Relaxed structures from a DFT study of Al substituting for Ru at the coincidence interface of RuAl(110) with Si-terminated 3C-SiC(111)

They can include metastable forms and reference structures, such as a clean host or a free molecule. Learned potentials proposed many of the starting structures, and made any amorphous part.

A slab (Al78C80Ru78Si80, net moment 12.2 μB), relaxed in r2SCAN with the first 66 atoms held:
316
Lattice="-8.9482 8.4365 0 -5.9655 -12.6547 0 0 0 33.66" pbc="T T F"
Si -3.815 -3.89 14.043
Si -0.074 -0.059 14.044
Si -10.504 2.497 14.022
Si -5.266 -9.76 14.102
Si -7.515 -7.658 14.121
Si -4.512 -6.818 14.068
Si -9.772 -5.571 14.098
Si -6.78 -4.674 14.054
Si -11.979 -3.455 14.092
Si -9.026 -2.583 14.074
Si -6.049 -1.75 14.074
Si -3.044 -0.958 14.117
Si -11.249 -0.465 14.066
Si -8.294 0.38 14.081
Si -5.274 1.254 14.079
Si -2.323 2.077 14.072
Si -7.533 3.328 14.097
Si -4.564 4.195 14.066
Si -9.776 5.386 14.07
Si -6.815 6.277 14.053
C -4.012 -8.504 14.644
C -8.513 -4.281 14.636
C -10.742 -2.168 14.622
C -6.299 4.602 14.642
C -7.003 -9.369 14.675
C -9.242 -7.257 14.709
C -3.278 -5.556 14.661
C -11.516 -5.171 14.701
C -5.529 -3.414 14.696
C -2.553 -2.675 14.686
C -7.768 -1.312 14.749
C -4.812 -0.457 14.726
C -10.011 0.809 14.672
C -7.011 1.589 14.706
C -4.04 2.533 14.726
C -9.258 3.713 14.658
C -8.579 6.693 14.696
C -6.235 -6.356 14.803
C -13.73 -3.068 14.751
C -1.851 0.372 14.762
Ru -6.372 -0.106 16.366
Ru -6.388 -4.475 16.504
Ru -9.369 -4.341 16.546
Ru -3.488 -0.151 16.487
Ru -0.463 -0.214 16.475
Ru -9.481 -8.559 16.567
Ru -6.478 -8.618 16.611
Ru -12.351 -4.352 16.628
Ru -3.326 -4.41 16.563
Ru -9.439 -0.077 16.608
Al -11.008 1.851 16.601
Al -7.975 -6.51 16.725
Al -10.937 -6.439 16.668
Al -4.968 -2.362 16.663
Al -13.923 -2.303 16.742
Al -2.024 -2.256 16.685
Al -10.909 -2.214 16.676
Al -7.884 -2.237 16.699
Ru -12.575 -0.149 16.739
Al -7.847 1.945 16.654
Al -4.851 2.02 16.721
Ru -6.439 4.141 16.685
Al -7.944 6.161 16.658
Al -7.885 -10.7 16.758
Al -4.991 -6.472 16.762
Ru -9.382 3.953 16.754
Si -5.338 -9.701 6.504
Si -7.564 -7.611 6.519
Si -4.591 -6.765 6.51
Si -9.779 -5.51 6.519
Si -6.808 -4.667 6.521
Si -3.834 -3.812 6.505
Si -9.023 -2.555 6.514
Si -6.063 -1.706 6.512
Si -3.094 -0.865 6.515
Si -11.295 -0.419 6.507
Si -0.131 -0.042 6.513
Si -8.303 0.4 6.506
Si -5.321 1.243 6.515
Si -2.344 2.081 6.515
Si -10.543 2.509 6.501
Si -7.565 3.346 6.508
Si -4.574 4.193 6.519
Si -9.809 5.456 6.513
Si -6.838 6.286 6.514
Si -12.04 -3.395 6.851
C -7.062 -9.308 7.13
C -4.079 -8.464 7.121
C -9.297 -7.198 7.138
C -6.317 -6.359 7.139
C -3.332 -5.513 7.108
C -11.534 -5.098 7.105
C -8.546 -4.247 7.134
C -5.566 -3.402 7.125
C -13.781 -2.98 7.093
C -2.586 -2.558 7.128
C -10.78 -2.133 7.095
C -7.798 -1.291 7.132
C -4.82 -0.448 7.135
C -1.841 0.392 7.14
C -10.038 0.814 7.122
C -7.056 1.657 7.126
C -4.071 2.502 7.135
C -9.296 3.766 7.12
C -6.311 4.609 7.123
C -8.556 6.716 7.133
Si -7.054 -9.307 9.033
Si -4.072 -8.467 9.028
Si -9.287 -7.205 9.039
Si -6.307 -6.364 9.038
Si -3.326 -5.52 9.012
Si -8.535 -4.254 9.041
Si -5.557 -3.409 9.026
Si -2.583 -2.567 9.027
Si -7.787 -1.297 9.032
Si -4.814 -0.454 9.035
Si -1.84 0.384 9.039
Si -10.035 0.813 9.023
Si -7.051 1.653 9.026
Si -4.067 2.498 9.037
Si -9.293 3.757 9.021
Si -6.312 4.599 9.026
Si -8.555 6.704 9.037
Si -11.528 -5.102 9.067
Si -13.776 -2.983 9.06
Si -10.773 -2.138 9.063
C -6.555 -11.005 9.649
C -11.028 -6.79 9.648
C -5.056 -5.104 9.639
C -13.27 -4.681 9.648
C -2.078 -4.262 9.636
C -12.514 -1.73 9.646
C -9.524 -0.883 9.638
C -11.771 1.224 9.634
C -8.784 2.065 9.641
C -5.801 2.912 9.646
C -8.043 5.013 9.647
C -8.781 -8.895 9.661
C -5.801 -8.06 9.658
C -8.041 -5.947 9.662
C -10.274 -3.838 9.66
C -7.288 -2.992 9.652
C -4.313 -2.146 9.654
C -1.337 -1.307 9.659
C -6.545 -0.036 9.657
C -3.565 0.803 9.664
Si -5.049 -5.112 11.533
Si -2.075 -4.269 11.533
Si -9.524 -0.886 11.546
Si -11.764 1.212 11.535
Si -8.776 2.057 11.541
Si -5.797 2.916 11.546
Si -8.044 5.001 11.55
Si -6.545 -11.003 11.556
Si -8.778 -8.89 11.566
Si -5.79 -8.066 11.565
Si -11.029 -6.794 11.555
Si -8.032 -5.955 11.564
Si -13.264 -4.684 11.553
Si -10.27 -3.843 11.575
Si -7.284 -2.996 11.551
Si -4.31 -2.156 11.552
Si -12.502 -1.734 11.561
Si -1.335 -1.32 11.559
Si -6.543 -0.034 11.559
Si -3.561 0.801 11.565
C -3.81 -3.849 12.146
C -11.251 -0.473 12.144
C -10.515 2.471 12.134
C -5.283 -9.77 12.176
C -7.514 -7.635 12.196
C -4.548 -6.798 12.164
C -9.774 -5.544 12.182
C -6.776 -4.695 12.159
C -12.014 -3.436 12.172
C -9.008 -2.576 12.166
C -6.039 -1.73 12.176
C -3.068 -0.897 12.201
C -0.092 -0.046 12.161
C -8.276 0.367 12.167
C -5.286 1.23 12.178
C -2.311 2.06 12.175
C -7.527 3.307 12.17
C -4.55 4.177 12.154
C -9.775 5.423 12.16
C -6.809 6.278 12.155
Ru -6.447 -10.723 18.744
Al -7.957 -8.584 18.705
Ru -12.399 -6.478 18.741
Ru -3.459 -6.506 18.741
Ru -9.441 -6.445 18.728
Al -13.895 -4.378 18.742
Al -7.914 -4.36 18.678
Al -4.936 -4.379 18.679
Ru -9.408 -2.261 18.696
Ru -6.423 -2.258 18.671
Ru -12.41 -2.236 18.726
Ru -3.475 -2.239 18.698
Al -10.872 -0.156 18.744
Al -4.962 -0.154 18.696
Al -1.944 -0.174 18.728
Al -7.914 -0.147 18.703
Ru -3.437 1.927 18.742
Ru -9.437 1.999 18.668
Ru -6.419 1.953 18.695
Al -4.901 4.068 18.748
Ru -9.423 6.147 18.678
Al -5.021 -8.595 18.825
Ru -6.464 -6.478 18.766
Al -10.94 -4.346 18.76
Al -10.988 4.078 18.791
Al -7.886 4.072 18.831
Ru -9.41 -8.59 20.84
Al -10.912 -6.475 20.849
Ru -9.415 -4.358 20.834
Ru -6.44 -4.362 20.813
Ru -3.485 -4.37 20.842
Al -13.9 -2.26 20.849
Al -10.907 -2.254 20.83
Al -7.923 -2.254 20.816
Al -4.957 -2.255 20.826
Al -1.97 -2.267 20.822
Ru -3.46 -0.161 20.834
Ru -0.471 -0.167 20.834
Ru -9.411 -0.14 20.825
Ru -6.439 -0.149 20.814
Al -10.908 1.961 20.832
Al -7.936 1.963 20.815
Al -4.944 1.952 20.841
Ru -9.432 4.066 20.849
Al -7.931 6.165 20.834
Al -7.93 -10.717 20.86
Ru -6.474 -8.595 20.869
Al -7.95 -6.469 20.853
Al -4.954 -6.487 20.856
Ru -12.411 -4.373 20.852
Ru -12.401 -0.148 20.855
Ru -6.416 4.06 20.859
Al -10.908 -4.367 22.946
Al -7.927 -4.367 22.94
Al -4.962 -4.372 22.948
Ru -9.419 -2.258 22.947
Ru -6.443 -2.258 22.948
Ru -3.461 -2.265 22.948
Al -10.907 -0.15 22.942
Al -4.952 -0.153 22.939
Al -1.968 -0.156 22.944
Al -7.928 -0.149 22.937
Al -10.921 4.064 22.945
Al -7.93 4.066 22.945
Ru -6.439 -10.702 22.965
Al -7.943 -8.591 22.972
Al -4.953 -8.588 22.952
Ru -12.407 -6.478 22.959
Ru -9.425 -6.475 22.964
Ru -6.446 -6.48 22.961
Ru -3.456 -6.479 22.958
Al -13.902 -4.373 22.952
Ru -12.404 -2.261 22.955
Ru -9.421 1.959 22.95
Ru -6.441 1.957 22.951
Ru -3.46 1.954 22.961
Al -4.938 4.068 22.957
Ru -9.427 6.171 22.951
Ru -12.404 -4.369 25.044
Ru -9.42 -4.369 25.044
Ru -6.443 -4.37 25.046
Ru -3.458 -4.37 25.042
Ru -12.405 -0.151 25.044
Ru -9.422 -0.153 25.039
Ru -6.441 -0.153 25.041
Ru -3.461 -0.154 25.043
Ru -0.478 -0.153 25.046
Ru -9.423 4.066 25.043
Ru -6.442 4.067 25.045
Al -7.934 -10.698 25.064
Ru -9.427 -8.589 25.058
Ru -6.44 -8.59 25.054
Al -10.915 -6.479 25.064
Al -7.933 -6.48 25.066
Al -4.952 -6.479 25.059
Al -13.896 -2.262 25.063
Al -10.911 -2.261 25.055
Al -7.931 -2.261 25.054
Al -4.952 -2.263 25.053
Al -1.969 -2.261 25.055
Al -10.912 1.957 25.057
Al -7.931 1.956 25.055
Al -4.952 1.956 25.059
Al -7.934 6.176 25.059
Al -7.932 -8.588 27.139
Al -4.946 -8.588 27.133
Al -13.897 -4.369 27.128
Al -10.914 -4.371 27.128
Al -7.933 -4.372 27.132
Al -4.948 -4.371 27.128
Al -10.911 -0.153 27.126
Al -7.933 -0.154 27.125
Al -4.952 -0.152 27.128
Al -1.969 -0.151 27.129
Ru -9.422 1.958 27.149
Al -10.916 4.067 27.126
Al -7.934 4.067 27.128
Al -4.954 4.065 27.136
Ru -6.44 -10.696 27.158
Ru -12.409 -6.48 27.155
Ru -9.426 -6.48 27.16
Ru -6.439 -6.478 27.159
Ru -3.456 -6.48 27.151
Ru -12.403 -2.261 27.153
Ru -9.422 -2.262 27.152
Ru -6.441 -2.263 27.151
Ru -3.461 -2.261 27.151
Ru -6.444 1.953 27.152
Ru -3.459 1.956 27.158
Ru -9.426 6.177 27.151

A slab (Al78C80Ru78Si80, net moment 22.1 μB), relaxed in r2SCAN with the first 66 atoms held:
316
Lattice="-8.9482 8.4365 0 -5.9655 -12.6547 0 0 0 33.66" pbc="T T F"
Si -3.815 -3.89 14.043
Si -0.074 -0.059 14.043
Si -10.503 2.496 14.022
Si -5.266 -9.761 14.102
Si -7.514 -7.659 14.121
Si -4.511 -6.818 14.068
Si -9.771 -5.572 14.098
Si -6.78 -4.674 14.054
Si -11.979 -3.455 14.092
Si -9.026 -2.583 14.075
Si -6.049 -1.751 14.074
Si -3.044 -0.958 14.117
Si -11.249 -0.466 14.066
Si -8.294 0.38 14.081
Si -5.274 1.254 14.079
Si -2.324 2.077 14.072
Si -7.533 3.327 14.097
Si -4.565 4.195 14.066
Si -9.776 5.385 14.07
Si -6.815 6.277 14.053
C -4.013 -8.504 14.644
C -8.513 -4.281 14.636
C -10.741 -2.169 14.622
C -6.298 4.601 14.642
C -7.003 -9.369 14.675
C -9.242 -7.257 14.709
C -3.277 -5.556 14.661
C -11.516 -5.171 14.701
C -5.529 -3.414 14.697
C -2.553 -2.676 14.686
C -7.768 -1.312 14.749
C -4.812 -0.457 14.726
C -10.011 0.809 14.672
C -7.01 1.588 14.706
C -4.04 2.533 14.726
C -9.258 3.713 14.658
C -8.579 6.692 14.696
C -6.235 -6.357 14.803
C -13.73 -3.068 14.751
C -1.851 0.371 14.761
Ru -6.372 -0.106 16.366
Ru -6.387 -4.475 16.504
Ru -9.369 -4.341 16.546
Ru -3.488 -0.151 16.487
Ru -0.463 -0.213 16.475
Ru -9.481 -8.559 16.567
Ru -6.478 -8.619 16.611
Ru -12.351 -4.353 16.628
Ru -3.326 -4.41 16.563
Ru -9.439 -0.077 16.608
Al -11.008 1.851 16.601
Al -7.975 -6.51 16.724
Al -10.937 -6.439 16.668
Al -4.968 -2.362 16.663
Al -13.923 -2.304 16.742
Al -2.023 -2.256 16.685
Al -10.909 -2.214 16.676
Al -7.884 -2.237 16.7
Ru -12.575 -0.149 16.739
Al -7.847 1.945 16.654
Al -4.851 2.019 16.721
Ru -6.439 4.141 16.685
Al -7.944 6.161 16.658
Al -7.885 -10.7 16.758
Al -4.991 -6.472 16.762
Ru -9.381 3.953 16.754
Si -5.339 -9.698 6.505
Si -7.563 -7.614 6.516
Si -4.584 -6.766 6.507
Si -9.772 -5.516 6.517
Si -6.808 -4.664 6.516
Si -3.834 -3.817 6.505
Si -9.021 -2.558 6.513
Si -6.063 -1.708 6.511
Si -3.092 -0.867 6.513
Si -11.297 -0.418 6.505
Si -0.132 -0.043 6.512
Si -8.303 0.399 6.507
Si -5.321 1.244 6.513
Si -2.345 2.087 6.516
Si -10.546 2.509 6.502
Si -7.563 3.347 6.508
Si -4.578 4.192 6.516
Si -9.808 5.454 6.508
Si -6.838 6.282 6.512
Si -12.039 -3.396 6.848
C -7.061 -9.309 7.135
C -4.078 -8.465 7.125
C -9.296 -7.202 7.139
C -6.314 -6.358 7.133
C -3.33 -5.513 7.117
C -11.532 -5.1 7.099
C -8.545 -4.248 7.138
C -5.564 -3.402 7.128
C -13.779 -2.98 7.09
C -2.586 -2.559 7.127
C -10.779 -2.133 7.092
C -7.797 -1.292 7.132
C -4.819 -0.448 7.133
C -1.842 0.394 7.137
C -10.039 0.814 7.122
C -7.056 1.657 7.125
C -4.073 2.503 7.138
C -9.296 3.764 7.121
C -6.312 4.609 7.13
C -8.556 6.716 7.133
Si -7.054 -9.308 9.035
Si -4.073 -8.467 9.031
Si -9.286 -7.206 9.04
Si -6.306 -6.364 9.034
Si -3.326 -5.519 9.017
Si -8.535 -4.254 9.042
Si -5.557 -3.409 9.027
Si -2.584 -2.568 9.027
Si -7.787 -1.298 9.031
Si -4.814 -0.454 9.033
Si -1.84 0.385 9.036
Si -10.036 0.813 9.023
Si -7.051 1.653 9.026
Si -4.067 2.498 9.039
Si -9.293 3.756 9.022
Si -6.313 4.6 9.03
Si -8.556 6.705 9.037
Si -11.527 -5.102 9.064
Si -13.775 -2.983 9.058
Si -10.773 -2.138 9.061
C -6.554 -11.006 9.648
C -11.027 -6.79 9.648
C -5.057 -5.105 9.64
C -13.269 -4.681 9.646
C -2.077 -4.261 9.637
C -12.514 -1.731 9.645
C -9.525 -0.883 9.638
C -11.771 1.224 9.636
C -8.784 2.065 9.641
C -5.802 2.912 9.648
C -8.044 5.014 9.648
C -8.781 -8.896 9.663
C -5.802 -8.059 9.658
C -8.041 -5.947 9.661
C -10.275 -3.838 9.659
C -7.288 -2.992 9.653
C -4.313 -2.146 9.653
C -1.337 -1.307 9.658
C -6.544 -0.036 9.657
C -3.565 0.803 9.663
Si -5.049 -5.112 11.534
Si -2.075 -4.268 11.533
Si -9.524 -0.886 11.546
Si -11.764 1.212 11.536
Si -8.777 2.057 11.541
Si -5.798 2.916 11.547
Si -6.544 -11.004 11.555
Si -8.778 -8.89 11.566
Si -5.79 -8.066 11.566
Si -11.028 -6.793 11.555
Si -8.032 -5.955 11.563
Si -13.264 -4.685 11.552
Si -10.27 -3.843 11.575
Si -7.284 -2.996 11.551
Si -4.31 -2.156 11.552
Si -12.502 -1.735 11.56
Si -1.335 -1.32 11.558
Si -6.543 -0.034 11.558
Si -3.561 0.801 11.564
Si -8.044 5.001 11.55
C -3.81 -3.849 12.146
C -11.251 -0.474 12.144
C -10.515 2.471 12.134
C -5.283 -9.77 12.176
C -7.514 -7.635 12.196
C -4.548 -6.798 12.164
C -9.773 -5.544 12.182
C -6.777 -4.696 12.16
C -12.014 -3.437 12.172
C -9.008 -2.576 12.166
C -6.039 -1.73 12.176
C -3.068 -0.897 12.2
C -0.092 -0.046 12.16
C -8.276 0.366 12.166
C -5.286 1.23 12.178
C -2.311 2.06 12.175
C -7.528 3.307 12.17
C -4.55 4.177 12.154
C -9.775 5.424 12.16
C -6.808 6.278 12.154
Ru -6.447 -10.723 18.744
Al -7.958 -8.584 18.705
Ru -12.399 -6.478 18.741
Ru -3.459 -6.505 18.741
Ru -9.441 -6.445 18.728
Al -13.895 -4.378 18.742
Al -7.914 -4.36 18.678
Al -4.936 -4.379 18.679
Ru -9.409 -2.261 18.696
Ru -6.423 -2.258 18.671
Ru -12.41 -2.236 18.726
Ru -3.475 -2.239 18.698
Al -10.872 -0.156 18.744
Al -4.962 -0.154 18.696
Al -1.944 -0.173 18.728
Al -7.914 -0.147 18.703
Ru -3.438 1.927 18.742
Ru -9.437 1.999 18.669
Ru -6.419 1.953 18.695
Al -4.901 4.068 18.748
Ru -9.422 6.147 18.678
Al -5.022 -8.594 18.825
Ru -6.464 -6.478 18.766
Al -10.94 -4.346 18.76
Al -10.988 4.078 18.791
Al -7.886 4.072 18.831
Ru -9.41 -8.59 20.84
Al -10.912 -6.475 20.849
Ru -9.415 -4.358 20.834
Ru -6.44 -4.362 20.813
Ru -3.485 -4.37 20.842
Al -13.9 -2.26 20.849
Al -10.907 -2.254 20.83
Al -7.923 -2.254 20.816
Al -4.957 -2.255 20.826
Al -1.97 -2.267 20.822
Ru -3.46 -0.161 20.834
Ru -0.471 -0.166 20.834
Ru -9.411 -0.14 20.825
Ru -6.439 -0.149 20.814
Al -10.908 1.961 20.832
Al -7.936 1.963 20.815
Al -4.944 1.952 20.841
Ru -9.432 4.066 20.849
Al -7.931 6.165 20.834
Al -7.93 -10.717 20.86
Ru -6.474 -8.595 20.869
Al -7.95 -6.469 20.853
Al -4.954 -6.486 20.856
Ru -12.411 -4.373 20.852
Ru -12.401 -0.147 20.855
Ru -6.416 4.06 20.859
Al -10.908 -4.367 22.946
Al -7.927 -4.367 22.94
Al -4.962 -4.372 22.948
Ru -9.419 -2.257 22.947
Ru -6.443 -2.258 22.948
Ru -3.461 -2.264 22.948
Al -4.952 -0.153 22.939
Al -1.968 -0.156 22.944
Al -10.907 -0.15 22.942
Al -7.928 -0.149 22.936
Al -10.921 4.065 22.945
Al -7.93 4.066 22.945
Ru -6.439 -10.701 22.965
Al -7.943 -8.59 22.972
Al -4.953 -8.588 22.952
Ru -12.407 -6.478 22.959
Ru -9.425 -6.475 22.964
Ru -6.446 -6.48 22.961
Ru -3.456 -6.479 22.958
Al -13.902 -4.373 22.953
Ru -12.404 -2.261 22.955
Ru -9.421 1.959 22.95
Ru -6.441 1.957 22.951
Ru -3.46 1.954 22.961
Al -4.938 4.068 22.957
Ru -9.427 6.171 22.951
Ru -12.404 -4.369 25.043
Ru -9.42 -4.369 25.044
Ru -6.443 -4.369 25.046
Ru -3.458 -4.37 25.041
Ru -12.405 -0.151 25.044
Ru -9.422 -0.153 25.039
Ru -6.441 -0.153 25.041
Ru -3.461 -0.154 25.043
Ru -0.478 -0.153 25.046
Ru -9.423 4.066 25.043
Ru -6.442 4.067 25.045
Al -7.934 -10.698 25.064
Ru -9.427 -8.589 25.058
Ru -6.44 -8.59 25.054
Al -10.915 -6.478 25.064
Al -7.933 -6.48 25.066
Al -4.952 -6.479 25.059
Al -13.896 -2.262 25.063
Al -10.911 -2.261 25.056
Al -7.931 -2.26 25.054
Al -4.951 -2.262 25.053
Al -1.97 -2.261 25.055
Al -10.912 1.958 25.057
Al -7.931 1.957 25.055
Al -4.952 1.956 25.059
Al -7.934 6.177 25.059
Al -7.932 -8.588 27.139
Al -4.946 -8.588 27.133
Al -13.897 -4.369 27.128
Al -10.914 -4.371 27.128
Al -7.933 -4.372 27.132
Al -4.948 -4.371 27.128
Al -10.912 -0.153 27.126
Al -7.933 -0.154 27.125
Al -4.952 -0.152 27.128
Al -1.969 -0.15 27.129
Ru -9.423 1.958 27.149
Al -10.916 4.068 27.125
Al -7.934 4.067 27.128
Al -4.954 4.065 27.136
Ru -6.439 -10.696 27.158
Ru -12.409 -6.48 27.155
Ru -9.426 -6.48 27.16
Ru -6.439 -6.478 27.159
Ru -3.455 -6.48 27.151
Ru -12.403 -2.261 27.153
Ru -9.421 -2.262 27.152
Ru -6.441 -2.262 27.151
Ru -3.461 -2.26 27.151
Ru -6.444 1.954 27.153
Ru -3.46 1.957 27.158
Ru -9.426 6.178 27.151
